Relaxed point defects in CdIn4As4S (R3m)

Each is one defect in a periodic cell, named by the atoms that it adds and removes. Nearby atoms may have rearranged, and its site needn't be the most stable one. Unless it was free, the lattice is the bulk crystal's, which may come from another functional.

Co in place of one Cd atom (As28Cd6CoIn28S7, charge +1, atomic moments summing to 2.1 μB), loosely relaxed in r2SCAN+rVV10:
70
Lattice="-8.5509 -7.4053 0 2.1377 -11.1079 0 0 -2.4684 17.4208" pbc="T T T"
Cd -4.305 -14.843 0.039
Cd -6.437 -11.054 0.039
Cd -2.099 -11.114 0.036
Cd 0.005 -7.467 0.041
Cd -4.332 -7.372 0.04
Cd -2.08 -3.654 0.036
Co -6.414 -18.502 0.144
S -6.415 -16.276 0.835
S 0.206 -12.224 0.832
S -6.607 -8.515 0.833
S -4.282 -12.343 0.886
S -2.179 -8.644 0.907
S 0.019 -4.973 0.906
S -4.249 -4.894 0.902
In -6.425 -16.08 3.361
In -4.287 -12.335 3.394
In 0.03 -12.312 3.356
In -6.451 -8.61 3.358
In -2.155 -8.635 3.415
In -4.277 -4.917 3.411
In -0.007 -4.94 3.416
As -6.411 -13.612 4.226
As -2.114 -13.551 4.223
As -4.307 -9.869 4.232
As -0.008 -9.872 4.271
As -6.409 -6.166 4.261
As -2.144 -6.175 4.277
As 0 -2.475 4.258
In -4.286 -17.281 6.909
In -6.424 -13.596 6.881
In -2.131 -13.559 6.879
In -4.299 -9.873 6.891
In -0.012 -9.868 6.921
In -2.159 -6.174 6.924
In -0.009 -2.467 6.906
As -6.419 -18.52 7.798
As -4.266 -14.809 7.765
As -6.422 -11.13 7.778
As -2.148 -11.108 7.794
As -4.293 -7.423 7.809
As -0.007 -7.402 7.805
As -2.144 -3.705 7.791
In -6.418 -18.519 10.439
In -4.273 -14.807 10.409
In -6.415 -11.112 10.422
In -2.121 -11.117 10.446
In -2.141 -3.704 10.433
In -4.298 -7.425 10.456
In -0.001 -7.383 10.451
As -2.144 -16.053 11.318
As -6.41 -16.04 11.314
As -4.272 -12.343 11.319
As -2.136 -8.641 11.327
As 0.016 -12.358 11.369
As -6.439 -8.662 11.369
As 0 -4.912 11.365
In -2.135 -16.063 13.958
In -6.409 -16.043 13.955
In 0.053 -12.382 14.024
In -4.258 -12.343 13.961
In -6.449 -8.678 14.024
In -2.119 -8.642 13.966
In 0.016 -4.884 14.018
As -4.281 -17.285 14.856
As -6.4 -13.569 14.856
As -2.129 -13.591 14.854
As -4.264 -9.871 14.858
As 0.014 -9.88 14.858
As -2.123 -6.165 14.854
As 0.006 -2.467 15.138

Co in place of one Cd atom (As28Cd6CoIn28S7, charge +3, atomic moments summing to 3.3 μB), loosely relaxed in r2SCAN+rVV10:
70
Lattice="-8.5509 -7.4053 0 2.1377 -11.1079 0 0 -2.4684 17.4208" pbc="T T T"
Cd -4.306 -14.845 0.066
Cd -6.437 -11.064 0.065
Cd -2.11 -11.11 0.061
Cd 0 -7.466 0.068
Cd -4.329 -7.365 0.063
Cd -2.08 -3.65 0.065
Co -6.406 -18.509 0.158
S -6.418 -16.283 0.83
S 0.211 -12.214 0.826
S -6.616 -8.512 0.831
S -4.285 -12.345 0.886
S -2.186 -8.642 0.904
S 0.017 -4.973 0.904
S -4.249 -4.89 0.898
In -6.43 -16.088 3.346
In 0.03 -12.31 3.341
In -6.458 -8.613 3.348
In -4.292 -12.34 3.386
In -2.166 -8.637 3.404
In -4.282 -4.917 3.4
In -0.013 -4.943 3.406
As -6.423 -13.611 4.22
As -2.119 -13.542 4.217
As -4.321 -9.866 4.231
As -0.022 -9.864 4.269
As -6.418 -6.162 4.256
As -2.157 -6.169 4.276
As -0.012 -2.47 4.257
In -4.285 -17.287 6.887
In -6.418 -13.604 6.858
In -2.121 -13.562 6.855
In -4.297 -9.881 6.872
In -0.007 -9.873 6.9
In -2.159 -6.182 6.906
In -0.007 -2.475 6.887
As -6.425 -18.513 7.801
As -4.266 -14.8 7.764
As -6.428 -11.127 7.782
As -2.152 -11.099 7.799
As -4.301 -7.418 7.812
As -0.012 -7.393 7.808
As -2.149 -3.698 7.8
In -6.414 -18.52 10.435
In -4.262 -14.809 10.399
In -6.404 -11.117 10.418
In -2.107 -11.119 10.444
In 0.005 -7.383 10.446
In -2.137 -3.706 10.435
In -4.293 -7.432 10.452
As -2.144 -16.052 11.321
As -6.407 -16.033 11.311
As -4.265 -12.339 11.318
As -2.133 -8.636 11.328
As 0.02 -12.354 11.38
As -6.441 -8.658 11.369
As 0.002 -4.906 11.368
In -6.401 -16.05 13.942
In -2.129 -16.08 13.953
In -4.24 -12.352 13.951
In 0.057 -12.39 14.028
In -6.437 -8.695 14.013
In -2.109 -8.651 13.958
In 0.028 -4.9 14.01
As -4.287 -17.282 14.876
As -6.392 -13.559 14.875
As -2.131 -13.593 14.874
As -4.26 -9.866 14.876
As 0.017 -9.87 14.878
As -2.122 -6.158 14.876
As 0.005 -2.458 15.159

Co in place of one Cd atom (As28Cd6CoIn28S7, charge -1, atomic moments summing to 1.9 μB), loosely relaxed in r2SCAN+rVV10:
70
Lattice="-8.5509 -7.4053 0 2.1377 -11.1079 0 0 -2.4684 17.4208" pbc="T T T"
Cd -4.347 -14.897 0.016
Cd -2.093 -11.155 0.03
Cd -6.418 -11.05 0.009
Cd 0.059 -7.49 0.031
Cd -4.293 -7.404 0.022
Cd -2.096 -3.617 0.008
Co -8.5 -7.479 0.231
S -6.421 -16.334 0.811
S 0.186 -12.208 0.819
S -6.534 -8.538 0.832
S -4.297 -12.373 0.881
S -2.146 -8.659 0.901
S 0.014 -4.957 0.885
S -4.249 -4.906 0.89
In -6.43 -16.07 3.299
In 0.01 -12.306 3.314
In -6.429 -8.61 3.335
In -4.292 -12.339 3.381
In -2.143 -8.638 3.402
In -4.283 -4.923 3.391
In -0.007 -4.922 3.386
As -6.421 -13.61 4.22
As -2.117 -13.556 4.223
As -4.294 -9.873 4.241
As -0.001 -2.456 4.237
As 0.004 -9.871 4.27
As -6.419 -6.163 4.25
As -2.139 -6.171 4.267
In -4.286 -17.277 6.901
In -6.427 -13.593 6.877
In -2.135 -13.559 6.88
In -4.293 -9.874 6.899
In -0.007 -9.863 6.92
In -2.156 -6.172 6.92
In -0.01 -2.462 6.888
As -6.414 -18.521 7.8
As -4.268 -14.809 7.773
As -6.423 -11.128 7.774
As -2.14 -11.109 7.801
As -4.289 -7.419 7.812
As -0.004 -7.402 7.813
As -2.14 -3.702 7.788
In -4.28 -14.798 10.435
In -6.425 -11.1 10.436
In -2.138 -3.69 10.448
In -6.421 -18.516 10.456
In -2.124 -11.111 10.468
In -4.302 -7.413 10.478
In -0.004 -7.372 10.479
As -6.409 -16.044 11.322
As -2.138 -16.045 11.32
As -4.274 -12.339 11.322
As -2.133 -8.641 11.329
As 0.016 -12.355 11.375
As -6.433 -8.659 11.373
As 0.002 -4.911 11.37
In -6.426 -16.033 13.987
In -2.15 -16.037 13.985
In -4.276 -12.327 13.988
In -2.138 -8.628 13.989
In 0.085 -12.391 14.06
In -6.52 -8.69 14.057
In -0.005 -4.805 14.052
As -4.282 -17.293 14.834
As -6.423 -13.563 14.829
As -2.129 -13.574 14.846
As -4.282 -9.86 14.841
As 0.001 -9.887 14.848
As -2.121 -6.157 14.829
As -0.003 -2.466 15.227

Co in place of one Cd atom (As28Cd6CoIn28S7, atomic moments summing to 2.7 μB), loosely relaxed in r2SCAN+rVV10:
70
Lattice="-8.5509 -7.4053 0 2.1377 -11.1079 0 0 -2.4684 17.4208" pbc="T T T"
Cd -4.304 -14.852 0.008
Cd -6.433 -11.063 0.011
Cd -2.092 -11.122 0.01
Cd 0.011 -7.474 0.013
Cd -4.327 -7.38 0.013
Cd -2.08 -3.659 0.007
Co -6.406 -18.514 0.138
S -6.413 -16.28 0.831
S 0.206 -12.232 0.83
S -6.604 -8.521 0.828
S -4.28 -12.348 0.883
S -2.175 -8.649 0.904
S 0.02 -4.978 0.902
S -4.248 -4.901 0.898
In -6.426 -16.076 3.352
In -4.289 -12.335 3.388
In 0.027 -12.312 3.351
In -6.45 -8.609 3.351
In -2.154 -8.633 3.41
In -4.278 -4.916 3.404
In -0.009 -4.938 3.408
As -6.413 -13.61 4.23
As -2.116 -13.551 4.225
As -4.305 -9.868 4.234
As -0.006 -9.871 4.273
As -6.41 -6.165 4.262
As -2.144 -6.174 4.281
As 0.001 -2.473 4.258
In -4.284 -17.278 6.918
In -6.423 -13.593 6.892
In -2.13 -13.555 6.888
In -4.297 -9.869 6.901
In -0.009 -9.863 6.931
In -2.157 -6.171 6.936
In -0.007 -2.463 6.912
As -6.415 -18.518 7.804
As -4.262 -14.808 7.773
As -6.418 -11.128 7.782
As -2.143 -11.106 7.8
As -4.289 -7.42 7.818
As -0.003 -7.401 7.815
As -2.14 -3.702 7.796
In -4.273 -14.803 10.431
In -6.418 -11.107 10.439
In -6.42 -18.515 10.458
In -2.124 -11.113 10.467
In -4.3 -7.42 10.479
In -0.003 -7.379 10.477
In -2.139 -3.698 10.45
As -2.137 -16.053 11.316
As -6.406 -16.044 11.315
As -4.269 -12.346 11.319
As -2.132 -8.645 11.327
As 0.02 -12.361 11.37
As -6.434 -8.664 11.369
As 0.005 -4.915 11.367
In -2.144 -16.052 13.968
In -6.419 -16.036 13.968
In 0.045 -12.373 14.039
In -4.272 -12.335 13.972
In -6.465 -8.669 14.037
In -2.134 -8.636 13.978
In 0.003 -4.874 14.035
As -4.281 -17.288 14.834
As -6.405 -13.575 14.838
As -2.131 -13.593 14.837
As -4.27 -9.875 14.841
As 0.009 -9.884 14.84
As -2.126 -6.172 14.835
As 0.004 -2.475 15.129

Co in place of one Cd atom (As28Cd6CoIn28S7, charge +1, atomic moments summing to 2.2 μB), relaxed in HSE06:
70
Lattice="-8.5509 -7.4053 0 2.1377 -11.1079 0 0 -2.4684 17.4208" pbc="T T T"
Cd -4.294 -14.835 0.041
Cd -6.433 -11.07 0.042
Cd -2.109 -11.107 0.04
Cd 0.001 -7.452 0.044
Cd -4.319 -7.376 0.043
Cd -2.093 -3.665 0.041
Co -6.414 -18.506 0.156
S -6.413 -16.212 0.867
S -4.279 -12.342 0.899
S 0.148 -12.255 0.867
S -2.17 -8.64 0.919
S -6.554 -8.55 0.868
S 0.013 -4.965 0.917
S -4.253 -4.906 0.916
In -6.425 -16.068 3.385
In -4.288 -12.336 3.403
In 0.018 -12.317 3.385
In -6.445 -8.617 3.386
In -2.156 -8.633 3.425
In -4.281 -4.92 3.421
In -0.009 -4.939 3.422
As -6.413 -13.602 4.243
As -2.123 -13.558 4.241
As -4.3 -9.873 4.248
As -0.007 -9.871 4.277
As -6.413 -6.168 4.268
As -2.144 -6.173 4.281
As -0.002 -2.475 4.267
In -4.283 -17.278 6.914
In -6.422 -13.587 6.893
In -2.136 -13.561 6.89
In -4.294 -9.871 6.9
In -0.011 -9.866 6.924
In -2.156 -6.172 6.926
In -0.008 -2.466 6.913
As -6.416 -18.518 7.793
As -4.268 -14.81 7.769
As -6.418 -11.124 7.78
As -2.145 -11.108 7.792
As -4.287 -7.419 7.804
As -0.004 -7.403 7.799
As -2.142 -3.705 7.787
In -6.418 -18.519 10.431
In -4.273 -14.808 10.408
In -6.417 -11.113 10.419
In -2.126 -11.116 10.437
In -4.294 -7.421 10.446
In 0 -7.388 10.441
In -2.141 -3.702 10.426
As -2.141 -16.051 11.309
As -6.41 -16.043 11.305
As 0.012 -12.355 11.349
As -4.272 -12.344 11.31
As -6.432 -8.658 11.346
As -2.135 -8.642 11.312
As -0.002 -4.92 11.345
In -2.132 -16.063 13.943
In -6.406 -16.049 13.939
In -4.258 -12.348 13.944
In -2.122 -8.649 13.944
In 0.05 -12.38 13.994
In -6.444 -8.679 13.991
In 0.015 -4.896 13.988
As -4.279 -17.284 14.852
As -6.404 -13.568 14.852
As -2.128 -13.585 14.851
As -4.269 -9.87 14.855
As 0.01 -9.878 14.854
As -2.125 -6.166 14.851
As 0.004 -2.466 15.069

Co in place of one Cd atom (As28Cd6CoIn28S7, atomic moments summing to 2.8 μB), relaxed in HSE06:
70
Lattice="-8.5509 -7.4053 0 2.1377 -11.1079 0 0 -2.4684 17.4208" pbc="T T T"
Cd -4.288 -14.841 0.008
Cd -6.429 -11.081 0.01
Cd -2.106 -11.113 0.009
Cd 0.004 -7.458 0.012
Cd -4.313 -7.385 0.012
Cd -2.091 -3.674 0.008
Co -6.409 -18.515 0.14
S -6.41 -16.217 0.865
S -4.277 -12.348 0.897
S 0.148 -12.261 0.866
S -6.552 -8.557 0.865
S -2.167 -8.645 0.917
S 0.014 -4.97 0.914
S -4.252 -4.913 0.912
In -6.424 -16.065 3.377
In -4.288 -12.336 3.396
In 0.018 -12.318 3.378
In -6.444 -8.618 3.378
In -2.155 -8.633 3.417
In -4.28 -4.921 3.412
In -0.009 -4.939 3.414
As -6.413 -13.601 4.246
As -2.123 -13.559 4.243
As -4.299 -9.873 4.249
As -0.006 -9.871 4.277
As -6.413 -6.168 4.269
As -2.143 -6.173 4.283
As -0.001 -2.475 4.268
In -4.282 -17.276 6.921
In -6.421 -13.586 6.901
In -2.135 -13.558 6.898
In -4.293 -9.868 6.907
In -0.009 -9.864 6.931
In -2.154 -6.171 6.935
In -0.007 -2.463 6.918
As -6.414 -18.516 7.799
As -4.265 -14.809 7.776
As -6.417 -11.122 7.784
As -2.142 -11.106 7.797
As -4.286 -7.417 7.812
As -0.002 -7.402 7.808
As -2.14 -3.703 7.793
In -4.276 -14.803 10.429
In -6.419 -11.106 10.437
In -2.14 -3.697 10.444
In -6.42 -18.514 10.45
In -2.128 -11.112 10.455
In -4.297 -7.416 10.467
In -0.002 -7.382 10.464
As -2.136 -16.051 11.309
As -6.407 -16.046 11.308
As -4.27 -12.345 11.311
As -2.132 -8.645 11.313
As 0.003 -4.921 11.35
As 0.016 -12.357 11.352
As -6.429 -8.659 11.351
In -2.142 -16.051 13.96
In -6.417 -16.036 13.96
In 0.041 -12.367 14.016
In -4.27 -12.337 13.963
In -6.46 -8.665 14.015
In -2.135 -8.637 13.963
In 0.003 -4.881 14.013
As -4.278 -17.288 14.831
As -6.405 -13.576 14.833
As -2.128 -13.59 14.832
As -4.27 -9.876 14.835
As 0.008 -9.883 14.835
As -2.125 -6.174 14.831
As 0.005 -2.474 15.059

Co in place of one Cd atom (As28Cd6CoIn28S7, charge +3, atomic moments summing to 3.4 μB), relaxed in HSE06:
70
Lattice="-8.5509 -7.4053 0 2.1377 -11.1079 0 0 -2.4684 17.4208" pbc="T T T"
Cd -4.298 -14.833 0.07
Cd -6.435 -11.071 0.069
Cd -2.117 -11.103 0.069
Cd -4.32 -7.369 0.071
Cd -0.004 -7.446 0.07
Cd -2.095 -3.66 0.07
Co -6.411 -18.506 0.183
S -6.419 -16.21 0.862
S -4.283 -12.342 0.9
S 0.148 -12.249 0.863
S -2.175 -8.635 0.918
S -6.558 -8.546 0.865
S 0.01 -4.961 0.921
S -4.256 -4.9 0.917
In -6.428 -16.076 3.372
In -4.29 -12.337 3.396
In 0.019 -12.317 3.371
In -6.452 -8.617 3.374
In -2.164 -8.638 3.415
In -4.285 -4.922 3.414
In -0.013 -4.943 3.418
As -6.418 -13.603 4.233
As -2.126 -13.551 4.232
As -4.315 -9.868 4.244
As -0.017 -9.867 4.267
As -6.421 -6.166 4.264
As -2.155 -6.172 4.273
As -0.01 -2.471 4.262
In -4.278 -17.286 6.887
In -6.414 -13.6 6.862
In -2.126 -13.569 6.861
In -4.287 -9.882 6.873
In -0.004 -9.878 6.892
In -2.149 -6.18 6.897
In -0.004 -2.479 6.887
As -6.422 -18.51 7.795
As -4.27 -14.798 7.774
As -6.423 -11.119 7.782
As -2.148 -11.099 7.796
As -4.292 -7.41 7.803
As -0.009 -7.395 7.801
As -2.149 -3.696 7.798
In -6.413 -18.521 10.427
In -4.266 -14.809 10.406
In -6.409 -11.115 10.416
In -2.12 -11.116 10.433
In -4.288 -7.424 10.438
In 0.006 -7.391 10.434
In -2.136 -3.704 10.429
As -6.408 -16.036 11.31
As -2.141 -16.047 11.315
As -4.273 -12.337 11.316
As -6.43 -8.65 11.349
As -2.136 -8.635 11.318
As 0 -4.917 11.347
As 0.009 -12.345 11.353
In -6.396 -16.064 13.935
In -2.125 -16.079 13.939
In -4.245 -12.363 13.94
In -2.112 -8.661 13.94
In 0.065 -12.397 13.99
In -6.442 -8.7 13.981
In 0.024 -4.91 13.979
As -4.28 -17.28 14.872
As -6.403 -13.558 14.871
As -2.123 -13.58 14.874
As -4.272 -9.863 14.874
As 0.012 -9.873 14.873
As -2.125 -6.158 14.873
As 0.005 -2.463 15.089

Co in place of one Cd atom (As28Cd6CoIn28S7, charge -1, atomic moments summing to 1.9 μB), loosely relaxed in HSE06:
70
Lattice="-8.5509 -7.4053 0 2.1377 -11.1079 0 0 -2.4684 17.4208" pbc="T T T"
Cd -4.344 -14.885 0.02
Cd -6.412 -11.064 0.014
Cd -2.092 -11.146 0.023
Cd 0.056 -7.476 0.026
Cd -4.293 -7.409 0.019
Cd -2.109 -3.626 0.018
Co -8.49 -7.479 0.241
S -6.422 -16.241 0.854
S -4.284 -12.368 0.898
S 0.119 -12.252 0.859
S -2.14 -8.653 0.91
S -6.467 -8.59 0.876
S 0.01 -4.953 0.9
S -4.259 -4.919 0.904
In -6.427 -16.055 3.328
In -0.001 -12.317 3.337
In -4.288 -12.34 3.392
In -6.42 -8.625 3.361
In -2.143 -8.638 3.405
In -4.285 -4.928 3.4
In -0.006 -4.926 3.395
As -6.418 -13.598 4.243
As -2.125 -13.567 4.245
As -0.003 -2.46 4.247
As -4.284 -9.877 4.26
As 0.004 -9.874 4.268
As -6.421 -6.169 4.255
As -2.138 -6.173 4.271
In -4.285 -17.275 6.902
In -6.424 -13.584 6.892
In -2.139 -13.56 6.893
In -4.288 -9.871 6.908
In -0.005 -9.865 6.915
In -2.153 -6.169 6.919
In -0.009 -2.459 6.894
As -6.413 -18.517 7.794
As -4.27 -14.811 7.776
As -6.421 -11.12 7.777
As -2.137 -11.106 7.796
As -4.287 -7.413 7.804
As -0.003 -7.403 7.802
As -2.139 -3.702 7.785
In -6.423 -18.514 10.446
In -4.281 -14.799 10.431
In -6.429 -11.099 10.431
In -2.14 -3.691 10.438
In -2.131 -11.108 10.455
In -4.301 -7.408 10.463
In -0.004 -7.377 10.461
As -6.411 -16.044 11.313
As -2.139 -16.044 11.314
As -4.278 -12.339 11.313
As -2.136 -8.638 11.315
As 0.01 -12.352 11.351
As -6.431 -8.653 11.352
As -0.001 -4.918 11.351
In -6.425 -16.033 13.975
In -2.147 -16.041 13.977
In 0.077 -12.385 14.029
In -4.278 -12.329 13.976
In -6.514 -8.685 14.031
In -2.14 -8.628 13.974
In -0.006 -4.815 14.027
As -4.281 -17.292 14.832
As -6.423 -13.565 14.828
As -2.129 -13.575 14.836
As -4.284 -9.861 14.834
As -0.002 -9.887 14.839
As -2.12 -6.161 14.831
As -0.006 -2.465 15.156
